Relaxed structures from a DFT study of one H2O molecule in hydrogenated amorphous silicon carbonitride (SiCN:H) with 21% H (modelled as Si46N32C26H28)

They can include metastable forms, forms that only their symmetry keeps from distorting, and reference structures, such as a clean host or a free molecule. Many lattices were held, and may come from another functional. Learned potentials proposed many of the starting structures, and made any amorphous part.

A cell of the film with one added H2O (26 C, 30 H, 32 N, 1 O and 46 Si atoms), relaxed in r2SCAN+rVV10:
135
Lattice="11.3335 0.0023 -0.0803 0.0021 11.3326 0.0532 -0.0801 0.0533 11.3846" pbc="T T T"
C 6.902 3.222 0.135
N 0.282 1.182 0.215
H 10.282 8.132 0.202
H 0.67 4.746 0.441
Si 2.389 4.629 0.585
H 6.802 4.161 0.693
Si 10.475 4.109 0.789
H 2.642 10.922 0.826
C 2.481 2.888 1.071
H 8.472 5.64 1.053
N 7.012 0.036 1.277
N 4.86 1.46 1.33
N 9.131 1.542 1.348
Si 6.485 1.804 1.424
C 10.133 10.457 1.464
Si 10.812 1.146 1.653
H 1.527 2.962 1.685
C 9.101 5.024 1.707
N 11.113 3.073 1.965
Si 8.59 11.333 1.978
H 10.518 9.729 2.195
Si 3.689 2.23 2.31
C 2.513 5.499 2.256
H 3.418 6.127 2.308
H 9.614 5.734 2.385
H 1.674 6.199 2.395
H 6.522 8.231 2.433
N 7 2.607 2.824
H 1.933 0.668 2.861
N 2.942 0.808 2.914
Si 8.051 4.085 3.038
H 6.047 5.355 2.977
H 8.196 8.316 3.012
C 7.144 8.335 3.333
H 2.288 8.555 3.333
C 11.156 0.949 3.6
Si 10.878 2.858 3.627
N 4.17 3.391 3.621
C 6.724 5.14 3.832
C 8.234 11.27 3.776
Si 2.687 4.401 3.88
N 4.895 9.993 3.945
Si 7.818 1.784 4.143
Si 6.714 10.009 4.115
C 9.112 3.179 4.286
N 2.463 8.498 4.336
Si 3.732 11.327 4.258
C 1.264 3.322 4.534
Si 10.07 11.017 4.495
Si 6.86 6.942 4.574
Si 5.647 3.696 4.68
H 4.623 0.998 4.824
H 2.371 6.478 4.812
Si 4.163 8.662 4.861
N 10.803 9.397 4.882
Si 1.159 1.391 5.001
N 2.886 5.629 5.091
N 5.175 7.225 5.123
N 6.683 2.261 5.424
C 2.219 11.173 5.4
Si 1.288 9.282 5.461
N 8.256 7.257 5.675
N 6.889 10.079 5.841
N 10.433 4.765 5.943
Si 9.796 8.222 5.875
N 9.635 0.182 6.02
Si 8.96 3.927 6.022
Si 4.24 6.026 6.069
H 10.849 7.233 6.051
Si 0.583 3.858 6.214
N 5.098 4.544 6.167
H 10.534 5.575 6.542
C 0.415 2.024 6.647
C 4.037 9.271 6.558
Si 8.329 10.569 6.649
H 3.291 3.067 6.72
N 7.708 4.894 6.895
N 1.482 8.512 6.97
Si 5.633 10.033 7.03
Si 3.036 10.807 7.016
Si 10.138 1.445 7.072
Si 7.316 1.899 7.073
N 8.897 2.595 7.092
Si 8.335 6.436 7.253
H 1.588 5.808 7.357
C 9.114 9.1 7.447
Si 6.147 4.358 7.524
H 9.759 6.429 7.63
N 7.648 0.297 7.72
C 3.14 2.714 7.745
C 1.171 4.856 7.687
N 3.813 6.647 7.722
Si 3.016 8.252 7.665
C 4.597 11.364 7.902
Si 1.605 1.684 8.018
H 10.059 9.376 7.984
C 6.193 2.689 8.169
H 0.245 5.098 8.233
Si 4.593 1.78 8.342
C 1.72 11.167 8.312
N 6.182 9.233 8.496
C 10.262 0.816 8.834
N 7.735 6.998 8.79
Si 7.802 8.716 8.843
Si 0.068 10.775 8.827
Si 2.209 3.949 8.895
N 5.534 4.894 9.117
Si 8.604 0.171 9.161
H 6.913 6.536 9.181
Si 4.274 6.054 9.325
N 3.287 9.065 9.333
Si 4.831 9.987 9.282
H 7.049 1.649 9.563
C 1.241 2.55 9.626
Si 5.836 3.296 9.915
H 9.522 5.912 9.931
Si 2.098 10.21 9.92
H 2.014 6.017 10.021
N 4.556 2.082 10.088
Si 10.921 2.072 10.129
C 2.783 5.236 10.209
H 4.786 7.154 10.172
N 0.3 9.806 10.203
C 8.446 9.86 10.211
C 7.71 1.173 10.275
O 10.328 5.953 10.479
N 9.835 3.287 10.749
N 5.38 10.712 10.726
H 10.368 6.88 10.783
Si 7.043 10.955 11.075
C 2.717 0.072 11.154
Si 4.407 0.755 11.192
Si 1.8 1.694 11.201
Si 10.135 9.628 11.207
Si 8.449 2.423 11.328

A cell of the film with one added H2O (26 C, 30 H, 32 N, 1 O and 46 Si atoms), relaxed in r2SCAN+rVV10:
135
Lattice="11.3335 0.0023 -0.0803 0.0021 11.3326 0.0532 -0.0801 0.0533 11.3846" pbc="T T T"
C 6.956 3.198 0.119
H 10.325 8.031 0.073
N 0.346 1.163 0.19
O 7.177 7.095 0.223
H 0.299 4.994 0.394
Si 2.758 4.576 0.573
H 6.867 4.146 0.663
Si 10.529 4.07 0.809
H 7.704 7.645 0.82
H 2.704 10.903 0.794
C 2.557 2.868 1.029
H 8.477 5.534 1.043
N 7.078 0.014 1.251
N 4.915 1.431 1.309
N 9.2 1.523 1.331
Si 6.543 1.777 1.403
C 10.181 10.397 1.422
Si 10.883 1.135 1.633
H 1.581 3.031 1.629
C 9.129 4.946 1.696
Si 8.661 11.303 1.945
N 11.233 3.027 1.953
C 2.627 5.466 2.213
H 1.691 6.048 2.237
H 10.565 9.682 2.166
Si 3.747 2.181 2.301
H 3.429 6.213 2.337
H 9.641 5.682 2.35
H 6.53 8.201 2.444
N 7.053 2.569 2.812
H 1.976 0.637 2.85
N 2.988 0.761 2.879
H 6.124 5.326 2.949
Si 8.105 4.047 3.023
H 8.239 8.289 2.967
C 7.193 8.306 3.314
H 2.353 8.536 3.305
C 11.222 0.914 3.579
Si 10.944 2.822 3.612
N 4.232 3.35 3.597
C 8.303 11.236 3.747
C 6.784 5.106 3.816
Si 2.761 4.365 3.859
N 4.958 9.966 3.917
Si 7.884 1.747 4.123
Si 6.779 9.985 4.091
Si 3.789 11.293 4.229
C 9.178 3.143 4.267
N 2.528 8.472 4.308
C 1.334 3.297 4.518
Si 10.135 10.986 4.472
Si 6.929 6.908 4.555
Si 5.716 3.661 4.656
H 4.682 0.974 4.781
H 2.438 6.452 4.774
Si 4.229 8.637 4.836
N 10.869 9.369 4.861
Si 1.221 1.364 4.983
N 2.951 5.603 5.056
N 5.24 7.199 5.098
N 6.748 2.229 5.404
Si 1.351 9.254 5.435
C 2.281 11.149 5.375
N 8.332 7.225 5.648
N 6.948 10.068 5.815
N 10.502 4.742 5.921
Si 9.858 8.198 5.855
N 9.698 0.165 5.993
Si 9.027 3.902 5.997
Si 4.306 5.997 6.034
N 5.157 4.511 6.139
H 10.914 7.216 6.054
Si 0.651 3.84 6.198
H 10.596 5.565 6.504
C 4.1 9.254 6.528
C 0.477 2.006 6.624
Si 8.391 10.552 6.622
H 3.352 3.053 6.699
N 7.771 4.869 6.858
N 1.549 8.484 6.94
Si 5.69 10.026 7.002
Si 3.093 10.786 6.991
Si 10.2 1.425 7.05
Si 7.383 1.875 7.052
N 8.961 2.576 7.073
Si 8.402 6.407 7.235
H 1.633 5.804 7.35
C 9.173 9.084 7.417
Si 6.216 4.331 7.49
H 9.817 6.397 7.639
Si 3.083 8.232 7.634
N 7.714 0.278 7.697
C 3.2 2.699 7.723
C 1.232 4.846 7.684
N 3.876 6.622 7.68
C 4.649 11.35 7.875
Si 1.665 1.664 7.996
H 10.115 9.365 7.957
C 6.256 2.665 8.145
H 0.294 5.069 8.218
Si 4.654 1.764 8.318
C 1.777 11.149 8.285
N 6.235 9.229 8.464
N 7.741 6.995 8.725
C 10.324 0.805 8.815
Si 7.851 8.709 8.8
Si 0.127 10.763 8.813
Si 2.278 3.925 8.877
H 6.874 6.568 9.049
Si 8.668 0.152 9.141
N 5.612 4.875 9.079
Si 4.367 6.044 9.271
N 3.347 9.044 9.302
Si 4.889 9.97 9.257
H 7.107 1.623 9.542
C 1.3 2.536 9.603
Si 5.908 3.276 9.889
Si 2.155 10.184 9.89
N 4.617 2.07 10.065
Si 10.974 2.067 10.11
H 2.158 6.011 10.117
H 4.834 7.155 10.111
C 2.907 5.193 10.197
N 0.366 9.783 10.175
C 8.505 9.84 10.171
C 7.769 1.15 10.255
N 9.886 3.275 10.737
N 5.438 10.696 10.699
H 7.682 6.963 10.852
Si 7.104 10.928 11.047
Si 4.469 0.734 11.162
Si 1.859 1.667 11.164
Si 10.189 9.548 11.169
C 2.781 11.383 11.174
Si 8.507 2.403 11.306

A cell of the film (26 C, 28 H, 32 N and 46 Si atoms), relaxed in r2SCAN+rVV10:
132
Lattice="11.3335 0.0023 -0.0803 0.0021 11.3326 0.0532 -0.0801 0.0533 11.3846" pbc="T T T"
C 6.947 3.183 0.141
N 0.332 1.198 0.284
H 0.158 5.139 0.372
Si 2.807 4.596 0.605
H 6.86 4.124 0.694
Si 10.441 4.188 0.795
H 2.682 10.903 0.823
H 8.361 5.604 1.028
C 2.563 2.891 1.058
N 7.087 0.039 1.257
N 4.902 1.436 1.34
N 9.224 1.469 1.336
Si 6.537 1.763 1.425
C 9.936 10.031 1.438
Si 10.898 1.436 1.709
H 1.627 3.104 1.662
C 9.018 5.023 1.687
Si 8.689 11.226 1.939
N 11.159 3.195 2.002
C 2.617 5.485 2.238
H 1.655 6.026 2.231
H 10.32 9.363 2.216
Si 3.748 2.195 2.338
H 9.526 5.776 2.325
H 3.379 6.269 2.375
H 6.512 8.222 2.429
H 1.957 0.648 2.849
N 7.054 2.584 2.814
N 2.963 0.793 2.913
Si 8.047 4.087 3.038
H 6.047 5.34 2.991
H 8.197 8.306 2.951
C 7.159 8.32 3.312
H 2.322 8.575 3.319
C 11.192 1.006 3.578
N 4.215 3.368 3.635
Si 10.911 2.939 3.683
C 8.296 11.253 3.748
C 6.731 5.129 3.841
Si 2.752 4.397 3.896
N 4.929 9.988 3.928
Si 7.874 1.769 4.128
Si 6.759 10.001 4.092
C 9.138 3.209 4.292
N 2.501 8.497 4.321
Si 3.764 11.312 4.254
Si 10.116 11.027 4.46
C 1.316 3.346 4.56
Si 6.897 6.939 4.561
Si 5.694 3.683 4.704
H 4.658 0.993 4.803
H 2.428 6.484 4.805
Si 4.201 8.662 4.85
N 10.857 9.411 4.865
Si 1.203 1.406 4.999
N 2.94 5.634 5.09
N 5.216 7.228 5.122
N 6.732 2.25 5.416
Si 1.323 9.277 5.45
C 2.249 11.178 5.393
N 8.304 7.246 5.641
Si 9.833 8.226 5.842
N 6.921 10.098 5.817
N 9.686 0.198 5.995
Si 9.006 3.933 6.034
N 10.491 4.76 5.969
H 10.889 7.236 6.005
Si 4.297 6.029 6.067
N 5.14 4.538 6.18
Si 0.639 3.869 6.256
H 10.574 5.591 6.544
C 4.07 9.282 6.541
Si 8.374 10.576 6.617
C 0.462 2.033 6.654
H 3.324 3.089 6.743
N 7.757 4.894 6.883
N 1.528 8.498 6.953
Si 5.665 10.051 7.008
Si 3.062 10.811 7.011
Si 10.183 1.442 7.078
Si 7.365 1.891 7.066
N 8.944 2.595 7.093
Si 8.381 6.444 7.235
H 1.63 5.825 7.407
C 9.143 9.1 7.407
Si 6.21 4.354 7.523
H 9.804 6.443 7.615
N 7.702 0.295 7.701
C 1.218 4.872 7.744
N 3.869 6.65 7.714
Si 3.06 8.258 7.654
C 4.622 0.041 7.836
C 3.176 2.724 7.764
Si 1.644 1.68 8.032
H 10.084 9.372 7.956
C 6.237 2.681 8.162
Si 4.632 1.782 8.342
H 0.28 5.108 8.271
C 1.756 11.169 8.313
N 6.201 9.25 8.466
N 7.726 7.019 8.717
C 10.309 0.817 8.849
Si 7.816 8.718 8.8
Si 0.108 10.767 8.849
Si 2.264 3.938 8.927
Si 8.649 0.146 9.15
N 5.612 4.887 9.119
H 6.988 6.495 9.18
Si 4.376 6.067 9.293
N 3.33 9.06 9.322
Si 4.865 9.994 9.266
H 7.104 1.639 9.547
C 1.283 2.545 9.653
Si 5.901 3.274 9.913
Si 2.125 10.187 9.919
N 4.601 2.078 10.093
Si 10.956 2.073 10.161
C 2.922 5.213 10.236
H 2.176 6.037 10.183
H 4.852 7.168 10.155
N 0.351 9.781 10.198
C 8.46 9.838 10.159
C 7.753 1.151 10.259
N 5.417 10.702 10.72
N 9.859 3.286 10.773
Si 7.089 10.929 11.059
C 2.757 0.058 11.153
Si 4.452 0.737 11.191
Si 1.848 1.675 11.21
H 10.229 7.917 11.178
Si 10.098 9.402 11.166
Si 8.495 2.377 11.329
